Relaxed structures from a DFT study of these cases:
- a Si vacancy near the interface of nitrided SiO2 on 4H-SiC(11-20)
- a Si vacancy with added 4 H near the interface of nitrided SiO2 on 4H-SiC(11-20)

They can include metastable forms and reference structures, such as a clean host or a free molecule. Learned potentials proposed many of the starting structures, and made any amorphous part.

A periodic cell (C68H5N12O60Si107, charge -1), relaxed in r2SCAN:
252
Lattice="10.6618 0 0 0 10.0772 0 0.2082 1.0451 27.3764" pbc="T T T"
Si 2.634 0.173 0.6
C 2.723 2.133 0.554
Si 0.946 2.883 0.636
Si 8.014 0.403 0.732
Si 9.95 5.388 0.685
Si 6.196 7.818 0.714
C 6.302 9.691 0.699
Si 6.266 2.854 0.783
N 0.876 4.647 0.841
Si 4.588 5.287 0.779
Si 0.933 7.844 0.773
N 1.003 9.608 0.842
N 7.853 2.153 0.901
N 6.212 4.608 0.891
N 4.621 7.041 0.898
N 10.007 7.139 0.894
C 0.041 2.131 2.125
C 8.932 4.67 2.119
C 7.204 7.173 2.148
C 3.618 9.66 2.121
Si 0.075 0.243 2.17
Si 5.374 0.266 2.201
C 5.346 2.149 2.24
Si 3.58 2.747 2.201
Si 8.912 2.779 2.177
C 3.581 4.643 2.213
Si 1.817 5.272 2.201
Si 7.163 5.285 2.199
C 1.873 7.155 2.214
Si 3.644 7.754 2.207
Si 8.978 7.801 2.183
C 8.962 9.703 2.154
Si 2.717 0.221 3.711
Si 8.067 0.253 3.736
C 2.692 2.121 3.716
C 8.063 2.155 3.745
Si 0.915 2.756 3.731
C 0.935 4.65 3.737
Si 9.823 5.284 3.731
C 9.829 7.187 3.746
Si 6.296 7.8 3.734
C 0.937 9.689 3.732
C 6.285 9.693 3.724
Si 6.273 2.769 3.764
C 6.281 4.663 3.753
Si 4.491 5.274 3.764
C 4.517 7.173 3.758
Si 0.956 7.798 3.754
Si 5.392 0.242 5.272
Si 0.052 0.263 5.272
C 0.047 2.134 5.269
C 5.383 2.137 5.281
Si 3.6 2.747 5.271
Si 8.946 2.765 5.292
C 3.6 4.645 5.29
C 8.932 4.656 5.267
Si 1.817 5.28 5.286
Si 7.163 5.282 5.289
C 1.84 7.179 5.285
C 7.172 7.179 5.272
Si 3.62 7.796 5.286
Si 8.945 7.804 5.286
C 3.617 9.675 5.252
C 8.941 9.691 5.273
C 2.737 2.097 6.778
C 8.042 2.142 6.823
Si 6.261 2.765 6.829
C 0.902 4.639 6.759
C 6.275 4.655 6.821
Si 4.497 5.284 6.832
Si 9.831 5.287 6.812
C 4.5 7.183 6.825
C 9.832 7.184 6.821
Si 0.933 7.85 6.796
Si 6.278 7.803 6.813
C 0.935 9.718 6.808
C 6.277 9.69 6.809
Si 2.728 10.316 6.8
Si 8.052 10.325 6.818
Si 0.968 2.745 6.867
C 7.165 7.174 8.347
Si 5.398 10.345 8.349
C 5.379 2.139 8.355
C 10.667 2.097 8.36
Si 3.542 2.75 8.364
Si 8.93 2.754 8.368
Si 1.826 4.505 8.361
C 3.677 4.645 8.363
C 8.94 4.651 8.357
Si 7.161 5.281 8.36
H 1.841 6.341 8.355
C 1.839 7.422 8.353
Si 8.938 7.798 8.355
Si 3.643 7.853 8.364
C 3.628 9.722 8.358
C 8.932 9.676 8.358
Si 10.702 10.316 8.37
C 8.037 2.14 9.914
Si 0.957 2.739 9.858
Si 6.257 2.766 9.885
C 6.275 4.656 9.903
Si 4.5 5.288 9.891
Si 9.825 5.281 9.903
C 4.508 7.187 9.906
C 9.837 7.178 9.888
Si 0.94 7.845 9.916
Si 6.285 7.803 9.885
C 0.937 9.714 9.94
C 6.279 9.69 9.883
Si 2.73 10.315 9.922
Si 8.054 10.323 9.899
C 2.732 2.099 9.954
C 0.898 4.632 9.963
C 5.384 2.15 11.429
C 10.702 2.127 11.447
C 3.616 4.661 11.435
Si 1.825 5.273 11.427
Si 7.151 5.283 11.436
C 1.85 7.182 11.417
C 7.177 7.182 11.418
Si 8.963 7.802 11.423
C 8.938 9.692 11.445
Si 5.398 10.325 11.412
Si 8.928 2.749 11.457
Si 3.594 2.76 11.459
C 8.919 4.644 11.451
Si 3.632 7.798 11.451
C 3.616 9.684 11.467
Si 10.711 10.328 11.484
C 2.665 2.145 13.049
C 8.02 2.127 13.045
Si 0.888 2.723 13.002
Si 6.254 2.772 12.978
C 0.933 4.628 12.987
C 6.264 4.661 13.02
Si 4.479 5.288 12.994
Si 9.847 5.283 12.951
C 4.556 7.169 13.021
C 9.889 7.171 12.958
Si 0.997 7.79 12.973
Si 6.319 7.798 12.973
C 6.294 9.693 12.956
Si 2.706 10.337 13.005
Si 8.07 10.301 13.008
C 0.952 9.677 13.086
N 2.014 7.106 14.246
N 10.578 2.007 14.336
N 5.226 2.144 14.264
N 3.494 4.627 14.321
N 7.323 7.14 14.279
Si 1.881 5.369 14.411
Si 8.938 7.818 14.432
N 9.009 9.581 14.354
Si 5.347 10.458 14.368
Si 8.992 2.765 14.535
Si 3.641 2.873 14.466
C 8.997 4.669 14.547
Si 7.241 5.38 14.459
Si 3.59 7.821 14.476
C 3.652 9.686 14.487
Si 10.599 10.332 14.56
H 3.141 10.042 15.392
O 6.344 10.117 15.588
O 0.92 5.159 15.74
H 8.413 2.277 15.808
O 6.464 4.934 15.811
O 9.642 7.113 15.751
Si 9.978 5.501 15.909
O 4.181 7.322 15.913
O 3.148 2.521 16.005
O 0.438 9.898 16.088
O 4.155 4.687 17.14
Si 5.74 5.051 17.227
Si 6.395 10.015 17.164
Si 3.336 3.323 17.413
O 9.536 5.058 17.41
Si 4.639 7.595 17.431
O 5.141 9.117 17.639
O 7.776 9.337 17.592
Si 0.53 9.975 17.713
O 6.414 1.407 17.789
O 5.84 6.565 17.777
O 0.387 1.445 18.134
O 1.903 3.58 18.089
O 6.408 4 18.253
O 1.955 9.441 18.27
O 4.22 2.505 18.515
O 3.428 7.338 18.473
O 10.083 9.147 18.58
Si 5.828 2.567 18.716
Si 0.944 2.664 19.015
Si 9.873 5.025 18.984
Si 8.527 9.283 19.012
O 0.433 6.05 19.315
Si 2.745 8.514 19.341
O 10.324 3.543 19.451
O 7.888 8.025 19.8
O 8.62 5.492 19.911
O 8.265 10.589 19.948
O 3.938 9.325 20.067
O 6.304 2.334 20.229
O 1.813 2.155 20.278
O 1.786 7.913 20.505
Si 0.66 6.791 20.74
Si 8.433 6.866 20.771
Si 7.206 1.208 20.964
O 9.9 7.406 21.234
Si 4.559 9.783 21.48
O 6.144 10.151 21.46
Si 2.348 1.835 21.753
O 3.745 1.044 21.852
O 1.037 5.713 21.896
O 7.464 6.628 22.033
O 8.057 1.965 22.121
O 1.174 0.972 22.472
O 4.305 8.583 22.533
O 2.643 3.171 22.625
O 9.688 4.114 22.642
O 7.007 4.221 22.937
Si 8.33 3.279 23.039
Si 0.183 5.158 23.163
Si 6.841 5.798 23.294
O 5.303 6.307 23.552
Si 4.94 7.884 23.842
O 10.174 6.368 23.967
O 6.393 8.534 24.053
Si 1.024 10.844 24.071
Si 2.319 3.396 24.197
O 1.208 4.552 24.245
O 10.134 10.723 24.434
O 1.914 9.589 24.518
O 8.589 2.791 24.567
O 7.69 5.987 24.668
O 1.647 2.063 24.816
O 8.886 8.264 25.038
O 7.56 10.528 25
O 3.608 3.748 25.083
Si 9.098 6.665 25.118
O 4.005 8.223 25.13
Si 8.895 1.335 25.196
Si 7.431 8.94 25.197
Si 2.85 9.175 25.773
Si 4.045 3.995 26.621
O 9.538 6.128 26.575
O 6.907 8.404 26.618
O 3.394 10.495 26.606
O 9.168 1.314 26.778
O 5.599 3.477 26.823
H 0.417 3.62 26.771
O 4.116 5.624 26.837
O 1.882 8.37 26.787
H 5.97 11.084 27.186

A periodic cell (C68H5N12O60Si107, net moment 1 μB), relaxed in r2SCAN:
252
Lattice="10.6618 0 0 0 10.0772 0 0.2082 1.0451 27.3764" pbc="T T T"
Si 2.634 0.174 0.593
C 2.723 2.135 0.556
Si 0.948 2.886 0.629
Si 8.015 0.405 0.721
Si 9.95 5.39 0.676
Si 6.196 7.821 0.706
C 6.301 9.694 0.696
Si 6.267 2.858 0.776
N 0.876 4.648 0.848
Si 4.587 5.291 0.772
Si 0.934 7.846 0.767
N 1.004 9.609 0.845
N 7.852 2.156 0.901
N 6.211 4.611 0.892
N 4.622 7.043 0.902
N 10.008 7.141 0.894
C 0.04 2.132 2.125
C 8.933 4.673 2.117
C 7.203 7.176 2.148
C 3.617 9.664 2.123
Si 0.074 0.244 2.164
Si 5.374 0.268 2.194
C 5.347 2.151 2.239
Si 3.582 2.749 2.196
Si 8.911 2.782 2.168
C 3.582 4.646 2.214
Si 1.818 5.277 2.198
Si 7.163 5.289 2.192
C 1.873 7.158 2.216
Si 3.644 7.758 2.203
Si 8.978 7.804 2.175
C 8.961 9.705 2.15
Si 2.718 0.223 3.706
Si 8.068 0.254 3.727
C 2.692 2.123 3.721
C 8.063 2.156 3.742
Si 0.917 2.757 3.716
C 0.933 4.649 3.743
Si 9.82 5.287 3.72
C 9.829 7.188 3.743
Si 0.956 7.798 3.749
Si 6.296 7.804 3.728
C 0.937 9.691 3.734
C 6.285 9.696 3.723
Si 6.27 2.772 3.757
C 6.284 4.666 3.754
Si 4.493 5.279 3.757
C 4.516 7.18 3.762
Si 0.059 0.244 5.277
Si 5.391 0.244 5.266
C 0.049 2.139 5.269
C 5.379 2.14 5.283
Si 3.599 2.756 5.27
Si 8.937 2.768 5.282
C 3.601 4.645 5.285
C 8.939 4.658 5.267
Si 1.825 5.277 5.28
Si 7.163 5.288 5.286
C 1.84 7.174 5.283
C 7.173 7.182 5.271
Si 3.618 7.801 5.286
Si 8.948 7.804 5.277
C 3.612 9.69 5.259
C 8.944 9.692 5.269
C 2.718 2.138 6.816
C 8.039 2.136 6.808
Si 0.942 2.759 6.809
Si 6.269 2.768 6.818
C 0.939 4.652 6.823
C 6.271 4.657 6.822
Si 4.495 5.28 6.821
Si 9.828 5.287 6.811
C 4.502 7.176 6.824
C 9.833 7.183 6.82
Si 0.951 7.8 6.817
Si 6.277 7.803 6.808
C 0.949 9.685 6.819
C 6.274 9.69 6.806
Si 2.723 10.321 6.811
Si 8.045 10.335 6.798
C 0.063 2.122 8.339
C 8.909 4.621 8.308
C 7.173 7.183 8.346
Si 8.929 7.86 8.321
C 8.934 9.728 8.339
Si 5.389 10.324 8.345
C 5.382 2.142 8.351
Si 8.934 2.722 8.363
Si 3.606 2.765 8.362
C 3.607 4.654 8.358
Si 1.831 5.284 8.357
Si 7.16 5.288 8.356
C 1.837 7.181 8.354
Si 3.618 7.802 8.361
C 3.613 9.691 8.355
Si 0.065 10.323 8.359
C 2.732 2.133 9.912
C 8.023 2.123 9.912
Si 0.937 2.718 9.903
Si 6.261 2.764 9.892
C 0.994 4.617 9.897
Si 9.816 4.605 9.906
C 6.275 4.657 9.897
Si 4.497 5.284 9.896
H 9.85 6.356 9.873
C 4.51 7.18 9.903
C 9.843 7.44 9.883
Si 6.286 7.803 9.884
Si 0.994 7.857 9.889
C 0.969 9.725 9.922
C 6.274 9.686 9.88
Si 2.744 10.33 9.908
Si 8.046 10.323 9.9
C 5.384 2.151 11.429
C 3.621 4.662 11.438
Si 1.836 5.273 11.431
Si 7.147 5.289 11.441
C 1.848 7.182 11.412
C 7.182 7.187 11.415
Si 5.402 10.325 11.416
C 10.715 2.115 11.46
Si 8.915 2.705 11.474
Si 3.595 2.769 11.458
C 8.892 4.606 11.501
Si 3.634 7.801 11.45
Si 8.949 7.855 11.455
C 3.616 9.697 11.459
C 8.932 9.728 11.461
Si 10.726 10.312 11.487
C 2.668 2.146 13.042
Si 0.893 2.72 13.018
Si 6.251 2.773 12.989
C 0.93 4.629 12.976
C 6.264 4.664 13.02
Si 4.481 5.29 13.001
Si 9.843 5.286 12.963
C 4.553 7.173 13.017
C 9.887 7.174 12.954
Si 0.997 7.79 12.975
Si 6.318 7.798 12.979
C 6.291 9.691 12.957
Si 2.708 10.338 13.008
Si 8.063 10.308 13.034
C 8.011 2.118 13.069
C 0.954 9.674 13.085
N 2.014 7.105 14.24
N 10.577 2.006 14.334
N 5.222 2.143 14.264
N 3.49 4.627 14.315
N 7.324 7.14 14.279
Si 1.882 5.371 14.413
Si 8.938 7.817 14.443
N 9.013 9.577 14.358
Si 5.346 10.457 14.377
Si 3.642 2.874 14.473
Si 7.242 5.38 14.467
Si 3.59 7.822 14.482
C 3.65 9.687 14.487
Si 8.992 2.767 14.55
C 9 4.671 14.552
Si 10.602 10.329 14.571
H 3.138 10.042 15.391
O 6.352 10.115 15.585
O 0.92 5.152 15.732
H 8.422 2.28 15.825
O 6.46 4.929 15.81
O 9.649 7.11 15.751
Si 9.98 5.498 15.921
O 4.182 7.316 15.908
O 3.14 2.521 16
O 0.447 9.895 16.086
O 4.153 4.68 17.13
Si 5.737 5.047 17.232
Si 6.397 10.013 17.166
Si 3.332 3.319 17.417
O 9.537 5.053 17.413
Si 4.637 7.593 17.432
O 5.137 9.117 17.625
O 7.777 9.331 17.59
Si 0.533 9.972 17.72
O 6.413 1.408 17.78
O 5.839 6.562 17.771
O 0.385 1.445 18.125
O 1.898 3.578 18.086
O 6.405 3.996 18.253
O 1.959 9.441 18.271
O 4.218 2.499 18.51
O 3.422 7.335 18.464
O 10.083 9.142 18.574
Si 5.827 2.561 18.718
Si 0.941 2.659 19.015
Si 9.872 5.021 18.993
Si 8.528 9.278 19.013
O 0.432 6.045 19.315
Si 2.746 8.51 19.343
O 10.32 3.537 19.452
O 7.888 8.019 19.797
O 8.616 5.488 19.913
O 8.266 10.586 19.945
O 3.947 9.313 20.063
O 6.303 2.325 20.228
O 1.813 2.147 20.273
O 1.785 7.912 20.503
Si 0.66 6.788 20.741
Si 8.431 6.863 20.774
Si 7.207 1.202 20.965
O 9.9 7.402 21.234
Si 4.563 9.777 21.478
O 6.148 10.143 21.461
Si 2.35 1.829 21.747
O 3.747 1.038 21.844
O 1.039 5.71 21.895
O 7.463 6.627 22.036
O 8.059 1.96 22.12
O 1.176 0.966 22.469
O 4.303 8.581 22.535
O 2.643 3.165 22.62
O 9.688 4.112 22.639
O 7.006 4.217 22.937
Si 8.331 3.276 23.035
Si 0.184 5.153 23.159
Si 6.84 5.794 23.293
O 5.303 6.303 23.556
Si 4.941 7.881 23.84
O 10.177 6.364 23.967
O 6.394 8.532 24.052
Si 1.024 10.84 24.066
Si 2.316 3.391 24.189
O 1.206 4.546 24.244
O 10.136 10.716 24.433
O 1.914 9.585 24.519
O 8.591 2.789 24.565
O 7.69 5.983 24.669
O 1.649 2.058 24.815
O 8.888 8.26 25.043
O 7.561 10.526 25.009
O 3.605 3.744 25.081
Si 9.098 6.66 25.111
O 4.012 8.221 25.134
Si 8.898 1.334 25.189
Si 7.433 8.936 25.193
Si 2.854 9.173 25.767
Si 4.045 3.996 26.613
O 9.539 6.125 26.574
O 6.908 8.402 26.618
O 3.395 10.493 26.61
O 9.172 1.318 26.775
O 5.597 3.478 26.823
H 0.412 3.621 26.772
O 4.112 5.625 26.838
O 1.889 8.37 26.791
H 5.971 11.085 27.181

A periodic cell (C68H5N12O60Si107, net moment 1 μB), relaxed in r2SCAN:
252
Lattice="10.6618 0 0 0 10.0772 0 0.2082 1.0451 27.3764" pbc="T T T"
Si 2.623 0.183 0.587
C 2.712 2.144 0.552
Si 0.937 2.895 0.628
Si 8.002 0.417 0.71
Si 9.94 5.4 0.67
Si 6.18 7.832 0.694
C 6.288 9.706 0.685
Si 6.256 2.869 0.771
N 0.865 4.657 0.846
Si 4.574 5.301 0.767
Si 0.922 7.855 0.758
N 0.993 9.619 0.838
N 7.842 2.167 0.895
N 6.199 4.621 0.885
N 4.606 7.053 0.893
N 9.995 7.152 0.871
C 0.03 2.143 2.125
C 8.922 4.684 2.113
C 7.188 7.188 2.131
C 3.605 9.674 2.117
C 8.948 9.717 2.136
Si 0.062 0.254 2.158
Si 5.362 0.279 2.185
C 5.335 2.162 2.233
Si 3.571 2.759 2.193
Si 8.9 2.795 2.163
C 3.57 4.656 2.211
Si 1.807 5.288 2.196
Si 7.152 5.301 2.185
C 1.857 7.169 2.211
Si 3.628 7.768 2.195
Si 8.964 7.816 2.152
Si 2.706 0.233 3.7
Si 8.058 0.272 3.71
C 2.683 2.133 3.72
C 8.053 2.173 3.737
Si 0.908 2.769 3.716
C 0.923 4.662 3.743
C 6.272 4.674 3.747
Si 9.809 5.303 3.716
C 9.812 7.203 3.715
Si 0.938 7.81 3.743
Si 6.278 7.814 3.709
C 0.927 9.702 3.728
C 6.273 9.709 3.715
Si 6.259 2.784 3.75
Si 4.482 5.289 3.753
C 4.498 7.19 3.752
C 7.149 7.184 5.243
Si 8.92 7.832 5.24
C 8.94 9.724 5.243
Si 0.053 0.259 5.27
Si 5.373 0.262 5.257
C 0.045 2.152 5.274
C 5.372 2.155 5.279
Si 3.591 2.766 5.269
Si 8.93 2.783 5.279
C 3.594 4.654 5.286
C 8.931 4.67 5.269
Si 1.816 5.288 5.282
Si 7.152 5.295 5.277
C 1.822 7.185 5.281
Si 3.598 7.811 5.276
C 3.597 9.7 5.253
Si 8.031 0.271 6.782
C 2.716 2.143 6.821
C 8.041 2.17 6.819
Si 0.939 2.767 6.818
Si 6.263 2.779 6.817
C 0.938 4.656 6.827
C 6.27 4.666 6.825
Si 4.489 5.291 6.822
Si 9.826 5.289 6.819
C 4.475 7.186 6.812
C 9.849 7.174 6.759
Si 0.948 7.81 6.824
Si 6.248 7.827 6.773
C 0.939 9.696 6.824
C 6.246 9.719 6.798
Si 2.719 10.326 6.812
Si 8.629 8.04 7.815
C 7.103 7.169 8.332
Si 5.382 10.332 8.346
C 5.385 2.148 8.358
C 10.72 2.139 8.365
Si 3.608 2.764 8.367
Si 8.939 2.766 8.371
C 3.609 4.655 8.366
C 8.95 4.673 8.379
Si 1.83 5.277 8.368
Si 7.166 5.286 8.362
C 1.833 7.175 8.365
Si 3.615 7.803 8.365
C 3.608 9.692 8.36
C 8.939 9.766 8.352
Si 0.067 10.323 8.375
H 9.472 7.423 9.217
C 2.727 2.126 9.92
C 8.051 2.138 9.921
Si 0.95 2.738 9.913
Si 6.274 2.765 9.897
C 0.967 4.616 9.914
C 6.283 4.654 9.904
Si 4.507 5.282 9.903
C 4.518 7.18 9.91
Si 1.02 7.791 9.939
Si 6.295 7.806 9.894
C 0.955 9.677 9.931
C 6.285 9.691 9.88
Si 2.735 10.311 9.915
Si 8.061 10.321 9.912
Si 9.856 5.22 9.952
C 9.974 7.079 10.115
C 5.396 2.144 11.432
C 3.638 4.649 11.446
Si 1.855 5.256 11.447
Si 7.166 5.277 11.447
C 7.198 7.176 11.423
Si 5.411 10.32 11.42
C 10.716 2.117 11.453
Si 8.928 2.728 11.483
Si 3.607 2.758 11.464
C 8.934 4.613 11.48
C 1.895 7.166 11.454
Si 3.66 7.795 11.47
Si 8.981 7.793 11.505
C 3.626 9.691 11.465
C 8.951 9.681 11.455
Si 10.73 10.299 11.488
C 2.68 2.137 13.048
Si 0.903 2.712 13.023
Si 6.264 2.763 12.992
C 0.946 4.617 12.994
C 6.282 4.653 13.028
Si 4.498 5.282 13.01
Si 9.857 5.27 12.989
C 4.577 7.164 13.033
C 9.908 7.16 13.021
Si 1.017 7.779 13.003
Si 6.337 7.79 12.99
C 6.305 9.684 12.961
Si 2.72 10.33 13.015
Si 8.081 10.288 13.03
C 8.03 2.111 13.06
C 0.965 9.668 13.091
N 10.588 1.996 14.338
N 5.236 2.134 14.268
N 3.507 4.618 14.325
N 2.035 7.098 14.268
N 7.338 7.13 14.292
Si 1.897 5.363 14.431
N 9.022 9.571 14.37
Si 5.359 10.448 14.381
Si 3.655 2.866 14.479
Si 7.252 5.37 14.48
Si 3.611 7.814 14.497
Si 8.949 7.808 14.485
C 3.664 9.679 14.493
Si 9.003 2.752 14.557
C 9.008 4.655 14.57
Si 10.612 10.321 14.577
H 3.154 10.035 15.399
O 6.361 10.102 15.59
O 0.927 5.149 15.746
H 8.427 2.252 15.823
O 6.465 4.922 15.82
O 9.636 7.096 15.803
Si 9.986 5.484 15.944
O 4.208 7.316 15.923
O 3.152 2.514 16.005
O 0.455 9.885 16.091
O 4.16 4.675 17.142
Si 5.745 5.04 17.243
Si 6.414 10.008 17.172
Si 3.342 3.311 17.423
O 9.547 5.016 17.43
Si 4.657 7.59 17.449
O 5.161 9.111 17.645
O 7.799 9.332 17.588
Si 0.542 9.964 17.724
O 6.43 1.407 17.778
O 5.854 6.553 17.787
O 0.391 1.437 18.13
O 1.906 3.567 18.09
O 6.414 3.989 18.263
O 1.97 9.434 18.267
O 4.229 2.487 18.511
O 3.44 7.333 18.479
O 10.097 9.133 18.584
Si 5.837 2.552 18.721
Si 0.954 2.647 19.022
Si 9.881 5.003 19.009
Si 8.54 9.267 19.016
O 0.436 6.038 19.32
Si 2.753 8.51 19.348
O 10.339 3.524 19.476
O 7.893 8.004 19.788
O 8.623 5.473 19.924
O 8.272 10.571 19.952
O 3.945 9.325 20.069
O 6.308 2.311 20.23
O 1.835 2.129 20.27
O 1.787 7.911 20.503
Si 0.662 6.788 20.743
Si 8.434 6.854 20.773
Si 7.213 1.19 20.97
O 9.9 7.4 21.233
Si 4.565 9.775 21.485
O 6.153 10.134 21.468
Si 2.358 1.823 21.752
O 3.757 1.037 21.865
O 1.042 5.712 21.899
O 7.459 6.625 22.032
O 8.064 1.956 22.119
O 1.177 0.963 22.466
O 4.298 8.572 22.532
O 2.639 3.166 22.618
O 9.685 4.116 22.633
O 7.003 4.215 22.928
Si 8.33 3.277 23.028
Si 0.18 5.155 23.159
Si 6.835 5.79 23.289
O 5.299 6.299 23.555
Si 4.937 7.877 23.838
O 10.173 6.366 23.965
O 6.391 8.529 24.041
Si 1.022 10.838 24.063
Si 2.311 3.391 24.188
O 1.199 4.544 24.245
O 10.133 10.716 24.429
O 1.912 9.584 24.515
O 8.59 2.793 24.559
O 7.685 5.979 24.664
O 1.645 2.057 24.813
O 8.88 8.26 25.04
O 7.558 10.528 24.994
O 3.598 3.749 25.078
Si 9.091 6.66 25.107
O 4.01 8.224 25.133
Si 8.893 1.336 25.18
Si 7.426 8.939 25.183
Si 2.852 9.176 25.765
Si 4.034 4.004 26.61
O 9.53 6.123 26.57
O 6.891 8.411 26.607
O 3.388 10.5 26.605
O 9.161 1.326 26.766
O 5.587 3.488 26.818
H 0.4 3.629 26.771
O 4.1 5.633 26.834
O 1.886 8.375 26.788
H 5.956 11.099 27.171
